Relaxed structures: F-43m ScPdSb(100) on P42/mnm TiO2(100)

4 cells of ScPdSb(100) on 6 of TiO2(100), with [01-1] along [001]; the film is strained by +2.5% and −0.9% in the plane and −0.7% along its normal. The learned potential PET-MAD placed the film on the substrate, for up to three pairs of terminations. DFT then relaxed up to 6 Å on each side of the interface, with the rest of the substrate held and the rest of the film rigid, and the same atoms of each slab alone.

The interface (96 O, 28 Pd, 28 Sb, 28 Sc and 48 Ti atoms), relaxed in r2SCAN+rVV10:
228
Lattice="8.8722 0 0 0 9.175 0 0 0 53.76" pbc="T T F"
O 2.956 1.715 6.863
O 5.913 1.715 6.863
O 8.87 1.715 6.863
O 2.956 6.302 6.863
O 5.913 6.302 6.863
O 8.87 6.302 6.863
Ti 1.475 2.211 7.837
Ti 4.433 2.211 7.837
Ti 7.39 2.211 7.837
Ti 1.475 6.798 7.837
Ti 4.433 6.798 7.837
Ti 7.39 6.798 7.837
O 0.003 3.413 8.619
O 2.96 3.413 8.619
O 5.918 3.413 8.619
O 0.003 8 8.619
O 2.96 8 8.619
O 5.918 8 8.619
O 1.48 1.005 9.206
O 4.437 1.005 9.206
O 7.394 1.005 9.206
O 1.48 5.592 9.206
O 4.437 5.592 9.206
O 7.394 5.592 9.206
Ti 2.948 4.555 10.079
Ti 5.905 4.555 10.079
Ti 8.863 4.555 10.079
Ti 2.948 9.142 10.079
Ti 5.905 9.142 10.079
Ti 8.863 9.142 10.079
O 1.478 3.74 10.974
O 4.436 3.74 10.974
O 7.393 3.74 10.974
O 1.478 8.327 10.974
O 4.436 8.327 10.974
O 7.393 8.327 10.974
O 0.001 1.45 11.488
O 2.958 1.45 11.488
O 5.915 1.45 11.488
O 0.001 6.037 11.488
O 2.958 6.037 11.488
O 5.915 6.037 11.488
Ti 1.479 2.294 12.393
Ti 4.436 2.294 12.393
Ti 7.394 2.294 12.393
Ti 1.479 6.881 12.393
Ti 4.436 6.881 12.393
Ti 7.394 6.881 12.393
O 0 3.192 13.291
O 2.957 3.192 13.291
O 5.915 3.192 13.291
O 0 7.779 13.291
O 2.957 7.779 13.291
O 5.915 7.779 13.291
O 1.479 0.898 13.789
O 4.436 0.898 13.789
O 7.394 0.898 13.789
O 1.479 5.485 13.789
O 4.436 5.485 13.789
O 7.394 5.485 13.789
Ti 0 0 14.686
Ti 2.957 0 14.686
Ti 5.915 0 14.686
Ti 0 4.588 14.686
Ti 2.957 4.588 14.686
Ti 5.915 4.588 14.686
O 1.479 3.689 15.585
O 4.436 3.689 15.585
O 7.394 3.689 15.585
O 1.479 8.277 15.585
O 4.436 8.277 15.585
O 7.394 8.277 15.585
O 0 1.396 16.082
O 2.957 1.396 16.082
O 5.915 1.396 16.082
O 0 5.983 16.082
O 2.957 5.983 16.082
O 5.915 5.983 16.082
Ti 1.479 2.294 16.98
Ti 4.436 2.294 16.98
Ti 7.394 2.294 16.98
Ti 1.479 6.881 16.98
Ti 4.436 6.881 16.98
Ti 7.394 6.881 16.98
O 0 3.192 17.878
O 2.957 3.192 17.878
O 5.915 3.192 17.878
O 0 7.779 17.878
O 2.957 7.779 17.878
O 5.915 7.779 17.878
O 1.479 0.898 18.376
O 4.436 0.898 18.376
O 7.394 0.898 18.376
O 1.479 5.485 18.376
O 4.436 5.485 18.376
O 7.394 5.485 18.376
Ti 0 0 19.274
Ti 2.957 0 19.274
Ti 5.915 0 19.274
Ti 0 4.588 19.274
Ti 2.957 4.588 19.274
Ti 5.915 4.588 19.274
O 1.478 3.693 20.188
O 4.439 3.693 20.189
O 7.395 3.704 20.204
O 1.472 8.28 20.18
O 4.444 8.279 20.176
O 7.396 8.291 20.208
O 5.931 1.402 20.715
O 8.859 1.406 20.712
O 2.954 5.947 20.73
O 5.94 5.989 20.712
O 8.854 5.988 20.718
O 2.96 1.357 20.753
Ti 1.446 2.295 21.518
Ti 4.472 2.298 21.514
Ti 1.456 6.89 21.512
Ti 4.459 6.884 21.498
Ti 7.395 2.302 21.636
Ti 7.397 6.881 21.618
O 2.961 3.269 22.447
O 2.958 7.862 22.4
O 0.013 3.292 22.539
O 5.905 3.29 22.532
O 0.008 7.88 22.544
O 5.913 7.876 22.525
O 4.485 5.667 23.03
O 7.404 1.032 23.117
O 1.432 1.074 23.073
O 4.497 1.076 23.076
O 1.429 5.669 23.054
O 7.397 5.638 23.159
Ti 2.982 0.023 23.614
Ti 2.957 4.644 23.587
Ti 0.048 4.54 23.896
Ti 5.859 4.549 23.88
Ti 0.049 9.134 23.865
Ti 5.875 9.116 23.857
O 1.63 8.514 24.846
O 4.314 8.461 24.813
O 7.385 3.806 24.88
O 1.645 4.051 24.892
O 4.285 4.098 24.897
O 7.387 8.564 24.948
Pd 2.719 1.685 25.847
Pd 7.359 6.174 25.77
Sc 2.949 8.262 26.494
Sc 2.958 4.125 26.62
Sc 7.317 3.801 26.928
Sc 7.318 8.521 26.982
Sb 5.094 1.581 27.074
Sb 0.752 6.204 27.125
Sb 5.095 6.209 27.131
Sb 0.491 1.578 27.179
Pd 0.675 3.9 28.599
Pd 5.109 3.882 28.586
Pd 0.675 8.471 28.628
Pd 5.098 8.498 28.608
Sc 5.099 1.601 30.126
Sc 0.689 6.175 30.147
Sc 5.105 6.179 30.147
Sc 0.693 1.598 30.153
Sb 2.893 3.885 30.169
Sb 7.327 3.887 30.191
Sb 2.89 8.476 30.179
Sb 7.322 8.475 30.207
Pd 2.897 1.593 31.73
Pd 7.333 1.593 31.73
Pd 2.897 6.18 31.73
Pd 7.333 6.18 31.73
Sb 0.679 1.593 33.326
Sb 5.115 1.593 33.326
Sc 2.897 3.887 33.296
Sc 7.333 3.887 33.296
Sb 0.679 6.181 33.326
Sb 5.115 6.181 33.326
Sc 2.897 8.474 33.296
Sc 7.333 8.474 33.296
Pd 0.679 3.887 34.873
Pd 5.115 3.887 34.873
Pd 0.679 8.474 34.873
Pd 5.115 8.474 34.873
Sc 0.679 1.593 36.439
Sc 5.115 1.593 36.439
Sc 0.679 6.18 36.439
Sc 5.115 6.18 36.439
Sb 2.897 3.887 36.469
Sb 7.333 3.887 36.469
Sb 2.897 8.475 36.469
Sb 7.333 8.475 36.469
Pd 2.897 1.593 38.016
Pd 7.333 1.593 38.016
Pd 2.897 6.18 38.016
Pd 7.333 6.18 38.016
Sb 0.679 1.593 39.612
Sb 5.115 1.593 39.612
Sc 2.897 3.887 39.581
Sc 7.333 3.887 39.581
Sb 0.679 6.181 39.612
Sb 5.115 6.181 39.612
Sc 2.897 8.474 39.581
Sc 7.333 8.474 39.581
Pd 0.679 3.887 41.159
Pd 5.115 3.887 41.159
Pd 0.679 8.474 41.159
Pd 5.115 8.474 41.159
Sc 0.679 1.592 42.724
Sc 5.117 1.597 42.724
Sb 2.896 3.885 42.725
Sb 7.333 3.886 42.726
Sc 0.68 6.184 42.724
Sc 5.115 6.179 42.724
Sb 2.897 8.474 42.726
Sb 7.332 8.473 42.725
Pd 2.898 1.591 44.258
Pd 7.333 1.592 44.257
Pd 2.897 6.18 44.257
Pd 7.334 6.179 44.258
Sc 3.014 3.888 45.761
Sc 7.216 3.888 45.763
Sc 2.78 8.476 45.763
Sc 7.45 8.475 45.761
Sb 0.68 1.469 45.955
Sb 5.117 1.707 45.956
Sb 5.116 6.057 45.955
Sb 0.681 6.295 45.956
Pd 0.681 3.88 46.975
Pd 5.117 8.467 46.975

The strained slab of F-43m ScPdSb(100) alone (28 Pd, 28 Sb and 28 Sc atoms), relaxed in r2SCAN+rVV10:
84
Lattice="8.8722 0 0 0 9.175 0 0 0 34.56" pbc="T T F"
Pd 2.911 1.588 6.722
Pd 7.347 6.175 6.723
Sb 0.536 1.588 7.816
Sb 5.285 1.588 7.816
Sb 0.849 6.176 7.816
Sb 4.972 6.176 7.816
Sc 7.347 3.839 7.952
Sc 2.911 3.926 7.951
Sc 2.911 8.427 7.952
Sc 7.347 8.514 7.951
Pd 0.692 3.881 9.486
Pd 5.127 3.882 9.486
Pd 0.691 8.469 9.486
Pd 5.128 8.469 9.486
Sc 0.692 1.587 10.981
Sc 5.125 1.587 10.981
Sc 0.689 6.175 10.981
Sc 5.128 6.174 10.981
Sb 2.909 3.877 11.052
Sb 7.346 3.882 11.052
Sb 2.909 8.47 11.052
Sb 7.345 8.464 11.052
Pd 2.908 1.585 12.572
Pd 7.344 1.585 12.572
Pd 2.908 6.172 12.572
Pd 7.344 6.172 12.572
Sc 2.908 3.879 14.138
Sc 7.344 3.879 14.138
Sc 2.908 8.466 14.138
Sc 7.344 8.466 14.138
Sb 0.69 1.585 14.169
Sb 5.126 1.585 14.169
Sb 0.69 6.173 14.169
Sb 5.126 6.173 14.169
Pd 0.69 3.879 15.715
Pd 5.126 3.879 15.715
Pd 0.69 8.466 15.715
Pd 5.126 8.466 15.715
Sc 0.69 1.585 17.281
Sc 5.126 1.585 17.281
Sb 2.908 3.879 17.312
Sb 7.344 3.879 17.312
Sc 0.69 6.172 17.281
Sc 5.126 6.172 17.281
Sb 2.908 8.466 17.312
Sb 7.344 8.466 17.312
Pd 2.908 1.585 18.858
Pd 7.344 1.585 18.858
Pd 2.908 6.172 18.858
Pd 7.344 6.172 18.858
Sc 2.908 3.879 20.424
Sc 7.344 3.879 20.424
Sc 2.908 8.466 20.424
Sc 7.344 8.466 20.424
Sb 0.69 1.585 20.454
Sb 5.126 1.585 20.454
Sb 0.69 6.173 20.454
Sb 5.126 6.173 20.454
Pd 0.69 3.879 22.001
Pd 5.126 3.879 22.001
Pd 0.69 8.466 22.001
Pd 5.126 8.466 22.001
Sc 0.69 1.584 23.566
Sc 5.128 1.589 23.566
Sb 2.907 3.877 23.568
Sb 7.344 3.878 23.569
Sc 0.692 6.176 23.566
Sc 5.126 6.171 23.566
Sb 2.908 8.466 23.569
Sb 7.343 8.465 23.568
Pd 2.909 1.583 25.1
Pd 7.345 1.584 25.1
Pd 2.908 6.172 25.1
Pd 7.345 6.171 25.1
Sc 3.025 3.88 26.603
Sc 7.227 3.88 26.605
Sc 2.791 8.468 26.605
Sc 7.461 8.467 26.603
Sb 0.691 1.461 26.797
Sb 5.128 1.699 26.798
Sb 5.127 6.049 26.797
Sb 0.692 6.287 26.798
Pd 0.692 3.872 27.818
Pd 5.128 8.459 27.818
